Relaxed structures: Amm2 SrNb6O16(010) on C2/c Bi2Se3O10(100)

2 cells of SrNb6O16(010) on 2 of Bi2Se3O10(100), with [100] along [001]; the film is strained by +4.0% and +0.2% in the plane and −1.5% along its normal. The learned potential PET-MAD placed the film on the substrate, for up to three pairs of terminations. DFT then relaxed up to 6 Å on each side of the interface, with the rest of the substrate held and the rest of the film rigid, and the same atoms of each slab alone.

The strained slab of Amm2 SrNb6O16(010) alone (48 Nb, 128 O and 8 Sr atoms), relaxed in r2SCAN+rVV10:
184
Lattice="0 8.0286 0 -14.8337 0 0 0 0 33.6" pbc="T T F"
O -3.928 2.113 6.587
O -3.925 6.123 6.588
O -5.931 0.057 7.326
O -5.933 4.076 7.326
Nb -5.421 1.839 7.667
O -0.588 2.084 7.715
Nb -5.421 5.857 7.667
O -0.588 6.094 7.715
O -2.542 0.102 7.891
Nb -2.417 2.33 7.942
O -2.545 4.116 7.901
Nb -2.416 6.346 7.941
O -9.838 2.067 8.09
O -9.838 6.082 8.09
Sr -8.493 0.057 8.444
Sr -8.49 4.072 8.429
O -6.987 2.077 8.918
O -6.987 6.092 8.919
O -4.245 1.937 9.081
O -12.767 2.05 9.052
O -12.766 6.048 9.052
O -4.243 5.958 9.082
Nb -14.587 1.826 9.515
Nb -14.588 5.839 9.516
O -14.696 0.036 9.622
Nb -10.928 1.909 9.561
O -14.708 4.05 9.631
Nb -10.927 5.921 9.561
O -10.774 0.057 9.652
O -10.761 4.071 9.655
O -1.904 2.092 9.889
O -1.903 6.121 9.89
O -7.191 0.063 10.742
O -7.21 4.078 10.738
O -9.142 2.028 10.788
O -9.143 6.058 10.79
Nb -7.154 2.268 10.913
Nb -7.152 6.28 10.914
Nb -3.463 1.827 11.091
Nb -3.462 5.84 11.09
O -3.311 0.023 11.173
O -3.292 4.037 11.168
O -5.309 2.05 11.423
O -5.309 6.04 11.424
O -14.459 2.043 11.489
O -14.458 6.061 11.489
O -11.471 2.049 11.601
O -11.472 6.062 11.601
O -13.145 0.017 12.817
O -9.841 0.057 12.817
Nb -12.975 1.819 12.819
Nb -9.789 1.837 12.813
O -7.725 1.998 12.816
O -2.566 2.051 12.817
O -13.145 4.032 12.817
Sr -0.942 4.008 12.829
O -9.841 4.071 12.817
Nb -12.975 5.833 12.819
Nb -9.789 5.851 12.813
O -7.725 6.012 12.816
O -2.566 6.065 12.817
Sr -0.942 8.023 12.829
O -14.498 2.049 14.103
O -11.48 2.026 14.076
O -11.48 6.04 14.076
O -14.498 6.063 14.103
O -5.187 2.043 14.305
O -5.187 6.057 14.305
O -3.092 0.045 14.546
O -3.092 4.059 14.546
O -7.108 0.062 14.732
Nb -3.336 1.851 14.673
Nb -7.062 2.295 14.683
O -7.108 4.077 14.732
Nb -3.336 5.865 14.673
Nb -7.062 6.309 14.683
O -9.162 2.04 14.81
O -9.162 6.054 14.81
O -1.751 2.04 15.899
O -1.751 6.054 15.899
O -14.527 0.062 15.979
Nb -10.745 1.853 16.036
Nb -14.475 2.293 16.032
O -14.527 4.077 15.979
Nb -10.745 5.867 16.036
Nb -14.475 6.307 16.032
O -10.504 0.05 16.162
O -10.504 4.064 16.162
O -12.599 2.051 16.405
O -12.599 6.066 16.405
O -7.077 2.05 16.606
O -4.066 2.028 16.635
O -4.066 6.042 16.635
O -7.077 6.064 16.606
O -5.728 0.017 17.896
O -2.424 0.057 17.896
Nb -5.558 1.819 17.898
Nb -2.372 1.837 17.892
O -0.308 1.998 17.894
O -9.983 2.051 17.896
Sr -8.359 4.008 17.908
O -5.728 4.032 17.896
O -2.424 4.071 17.896
Nb -5.558 5.833 17.898
Nb -2.372 5.851 17.892
O -0.308 6.012 17.894
O -9.983 6.065 17.896
Sr -8.359 8.023 17.908
O -7.082 2.049 19.182
O -4.063 2.026 19.155
O -4.063 6.04 19.155
O -7.082 6.063 19.182
O -12.604 2.043 19.383
O -12.604 6.057 19.383
O -10.509 0.045 19.625
O -10.509 4.059 19.625
O -14.525 0.062 19.811
Nb -10.753 1.851 19.752
Nb -14.479 2.295 19.762
O -14.525 4.077 19.811
Nb -10.753 5.865 19.752
Nb -14.479 6.309 19.762
O -1.745 2.04 19.889
O -1.745 6.054 19.889
O -9.168 2.04 20.978
O -9.168 6.054 20.978
O -7.11 0.062 21.058
Nb -3.328 1.853 21.115
Nb -7.058 2.293 21.11
O -7.11 4.077 21.058
Nb -3.328 5.867 21.115
Nb -7.058 6.307 21.11
O -3.087 0.05 21.241
O -3.087 4.064 21.241
O -5.182 2.051 21.483
O -5.182 6.066 21.483
O -14.499 2.023 21.698
O -11.478 2.016 21.732
O -14.499 6.038 21.698
O -11.478 6.031 21.732
Sr -0.958 4.006 22.791
Sr -0.958 8.021 22.791
Nb -12.939 1.81 22.88
O -2.492 2.044 22.912
Nb -12.939 5.824 22.88
O -2.492 6.059 22.912
O -13.147 0.008 22.958
O -9.832 0.052 23.012
Nb -9.604 1.84 23.018
O -7.702 2.005 22.983
O -13.147 4.022 22.958
O -9.832 4.066 23.012
Nb -9.604 5.854 23.018
O -7.702 6.019 22.983
O -11.528 1.953 24.275
O -14.478 2.123 24.309
O -11.528 5.968 24.275
O -14.478 6.137 24.309
O -2.741 0.037 24.651
O -2.741 4.051 24.651
Nb -3.05 1.896 24.851
Nb -3.05 5.91 24.851
O -6.903 0.028 24.977
O -9.178 2.057 25.04
O -6.903 4.042 24.977
O -9.178 6.071 25.04
O -4.809 2.008 25.185
O -4.809 6.023 25.185
Nb -6.962 2.19 25.323
Nb -6.962 6.204 25.323
Nb -10.882 1.84 26.052
Nb -14.61 2.277 26.139
Nb -10.882 5.854 26.052
Nb -14.61 6.291 26.139
O -1.722 2.057 26.249
O -1.722 6.072 26.249
O -14.631 0.067 26.43
O -14.631 4.081 26.43
O -10.697 0.081 26.461
O -10.697 4.095 26.461
O -12.708 2.055 26.662
O -12.708 6.069 26.662
O -7.211 2.139 27.006
O -7.211 6.154 27.006
